Relaxed structures from a DFT study of MoO2Cl2 adsorbed on bare InP(110)

They can include metastable forms and reference structures, such as a clean host or a free molecule. Learned potentials proposed many of the starting structures, and made any amorphous part.

A slab (Cl2In30MoO2P30), relaxed in r2SCAN+rVV10 with the first 24 atoms held:
65
Lattice="12.4857 0 0 0 11.7716 0 0 0 30" pbc="T T F"
P 2.082 1.655 5
P 6.243 1.657 5.001
P 10.404 1.655 5
P 2.081 7.543 5.002
P 6.243 7.545 5.001
P 10.405 7.543 5.002
In 0 0.414 5.651
In 4.163 0.413 5.651
In 8.323 0.413 5.651
In 0 6.3 5.651
In 4.162 6.301 5.651
In 8.323 6.301 5.651
In 2.083 2.927 7.23
In 6.243 2.928 7.231
In 10.403 2.927 7.23
In 2.08 8.813 7.234
In 6.243 8.815 7.232
In 10.406 8.813 7.234
P 0 4.403 7.308
P 4.162 4.407 7.311
P 8.323 4.407 7.311
P 0 10.293 7.313
P 4.161 10.292 7.313
P 8.325 10.292 7.313
P 2.089 7.322 9.332
In 8.318 0.02 9.397
In 4.173 0.05 9.372
In 12.466 0.068 9.359
P 2.082 1.538 9.4
P 6.25 1.539 9.405
P 10.386 1.542 9.403
In 8.328 5.845 9.422
In 4.195 5.854 9.421
In 12.465 5.866 9.396
P 6.258 7.367 9.388
P 10.394 7.369 9.39
In 2.057 8.926 11.292
P 4.171 10.313 11.404
P 12.451 10.323 11.377
P 0.017 4.391 11.498
P 4.168 4.405 11.542
P 8.34 4.36 11.525
In 6.229 8.815 11.516
In 10.392 8.836 11.506
P 8.308 10.295 11.468
In 2.101 2.874 11.62
In 6.236 2.874 11.631
In 10.436 2.854 11.642
In 8.308 6.299 13.126
In 12.305 6.296 13.104
In 8.343 0.375 13.197
In 4.278 6.286 13.229
In 0.096 0.182 13.308
In 4.135 0.241 13.295
P 2.052 7.503 13.435
P 10.474 1.526 13.834
P 2.096 1.619 13.814
P 6.232 1.564 13.829
P 6.286 7.622 13.808
P 10.347 7.624 13.797
O 0.843 10.047 14.594
O 3.597 10.217 14.729
Mo 2.255 9.287 15.257
Cl 3.241 7.303 16.242
Cl 1.82 9.838 17.429

A slab (Cl2In30MoO2P30), relaxed in r2SCAN+rVV10 with the first 24 atoms held:
65
Lattice="12.4857 0 0 0 11.7716 0 0 0 30" pbc="T T F"
P 2.082 1.655 5
P 6.243 1.657 5.001
P 10.404 1.655 5
P 2.081 7.543 5.002
P 6.243 7.545 5.001
P 10.405 7.543 5.002
In 0 0.414 5.651
In 4.163 0.413 5.651
In 8.323 0.413 5.651
In 0 6.3 5.651
In 4.162 6.301 5.651
In 8.323 6.301 5.651
In 2.083 2.927 7.23
In 6.243 2.928 7.231
In 10.403 2.927 7.23
In 2.08 8.813 7.234
In 6.243 8.815 7.232
In 10.406 8.813 7.234
P 0 4.403 7.308
P 4.162 4.407 7.311
P 8.323 4.407 7.311
P 0 10.293 7.313
P 4.161 10.292 7.313
P 8.325 10.292 7.313
In 0.004 0.015 9.399
In 4.151 0.048 9.364
In 8.323 0.035 9.381
P 2.075 1.534 9.399
P 6.239 1.531 9.395
P 10.41 1.514 9.39
In 0.003 5.858 9.406
In 4.144 5.883 9.397
In 8.346 5.876 9.397
P 2.07 7.382 9.395
P 6.247 7.354 9.373
P 10.418 7.378 9.388
In 6.225 8.922 11.389
P 4.136 10.335 11.405
P 8.334 10.317 11.434
P 0.005 4.349 11.482
P 4.181 4.417 11.502
P 8.33 4.369 11.47
In 2.078 8.841 11.524
In 10.398 8.822 11.522
P 12.477 10.302 11.481
In 2.112 2.877 11.617
In 6.244 2.875 11.607
In 10.4 2.854 11.601
In 8.467 6.234 13.128
In 3.989 6.305 13.142
In 12.471 6.268 13.092
In 0.01 0.399 13.195
In 4.219 0.237 13.32
In 8.285 0.261 13.313
P 6.258 7.453 13.555
P 2.123 1.587 13.821
P 6.244 1.647 13.809
P 10.386 1.591 13.822
P 1.995 7.6 13.801
P 10.443 7.575 13.783
O 7.79 10.283 14.756
Cl 4.506 9.87 14.932
Mo 6.843 9.045 15.49
O 7.905 7.817 15.941
Cl 6.209 9.672 17.588

A slab (Cl2In30MoO2P30), relaxed in r2SCAN+rVV10 with the first 24 atoms held:
65
Lattice="12.4857 0 0 0 11.7716 0 0 0 30" pbc="T T F"
P 2.082 1.655 5
P 6.243 1.657 5.001
P 10.404 1.655 5
P 2.081 7.543 5.002
P 6.243 7.545 5.001
P 10.405 7.543 5.002
In 0 0.414 5.651
In 4.163 0.413 5.651
In 8.323 0.413 5.651
In 0 6.3 5.651
In 4.162 6.301 5.651
In 8.323 6.301 5.651
In 2.083 2.927 7.23
In 6.243 2.928 7.231
In 10.403 2.927 7.23
In 2.08 8.813 7.234
In 6.243 8.815 7.232
In 10.406 8.813 7.234
P 0 4.403 7.308
P 4.162 4.407 7.311
P 8.323 4.407 7.311
P 0 10.293 7.313
P 4.161 10.292 7.313
P 8.325 10.292 7.313
P 2.07 1.425 9.315
P 6.255 1.479 9.389
P 10.392 1.47 9.38
In 8.332 5.91 9.392
In 12.469 5.941 9.364
In 4.184 5.966 9.352
P 2.075 7.427 9.407
P 6.267 7.429 9.397
P 10.398 7.432 9.411
In 4.183 11.749 9.399
In 8.322 11.724 9.426
In 12.452 11.72 9.45
In 2.113 3.078 11.224
P 12.469 4.424 11.388
P 4.21 4.451 11.369
In 10.413 2.918 11.498
In 6.259 2.952 11.498
P 8.341 4.411 11.456
P 4.143 10.247 11.487
P 8.313 10.236 11.53
In 6.22 8.728 11.639
In 2.039 8.75 11.641
P 12.476 10.306 11.605
In 10.426 8.755 11.651
In 4.383 0.38 13.073
In 8.344 0.414 13.117
In 8.309 6.247 13.196
In 12.377 0.415 13.345
P 2.146 1.602 13.307
In 0.027 6.088 13.305
In 4.072 6.068 13.31
P 6.303 1.736 13.791
P 10.335 1.767 13.79
P 6.181 7.407 13.836
P 10.422 7.424 13.84
P 2.059 7.475 13.833
O 3.306 4.133 14.606
O 0.571 4.221 14.714
Mo 1.921 3.262 15.165
Cl 0.761 1.143 15.985
Cl 2.324 3.467 17.396

A slab (Cl2In30MoO2P30), relaxed in r2SCAN+rVV10 with the first 24 atoms held:
65
Lattice="12.4857 0 0 0 11.7716 0 0 0 30" pbc="T T F"
P 2.082 1.655 5
P 6.243 1.657 5.001
P 10.404 1.655 5
P 2.081 7.543 5.002
P 6.243 7.545 5.001
P 10.405 7.543 5.002
In 0 0.414 5.651
In 4.163 0.413 5.651
In 8.323 0.413 5.651
In 0 6.3 5.651
In 4.162 6.301 5.651
In 8.323 6.301 5.651
In 2.083 2.927 7.23
In 6.243 2.928 7.231
In 10.403 2.927 7.23
In 2.08 8.813 7.234
In 6.243 8.815 7.232
In 10.406 8.813 7.234
P 0 4.403 7.308
P 4.162 4.407 7.311
P 8.323 4.407 7.311
P 0 10.293 7.313
P 4.161 10.292 7.313
P 8.325 10.292 7.313
In 4.161 0.035 9.382
In 8.327 0.014 9.399
In 12.474 0.049 9.364
P 2.078 1.531 9.395
P 6.247 1.514 9.39
P 10.397 1.534 9.399
In 4.185 5.876 9.397
In 8.326 5.861 9.409
In 12.467 5.88 9.394
P 2.084 7.352 9.373
P 6.255 7.38 9.387
P 10.395 7.382 9.395
In 2.062 8.923 11.388
P 4.17 10.317 11.437
P 12.46 10.337 11.404
P 8.328 4.349 11.483
P 0.018 4.416 11.5
P 4.168 4.369 11.469
In 6.235 8.823 11.522
In 10.402 8.842 11.524
P 8.315 10.302 11.481
In 2.083 2.875 11.607
In 6.238 2.853 11.602
In 10.435 2.877 11.617
In 4.306 6.233 13.128
In 8.31 6.268 13.092
In 12.31 6.304 13.14
In 8.333 0.398 13.195
In 0.057 0.237 13.321
In 4.12 0.26 13.318
P 2.096 7.45 13.554
P 2.08 1.649 13.809
P 6.222 1.589 13.823
P 10.445 1.587 13.821
P 6.282 7.575 13.782
P 10.32 7.601 13.801
O 3.616 10.289 14.767
Cl 0.345 9.877 14.93
Mo 2.681 9.035 15.489
O 3.759 7.814 15.924
Cl 2.031 9.614 17.596
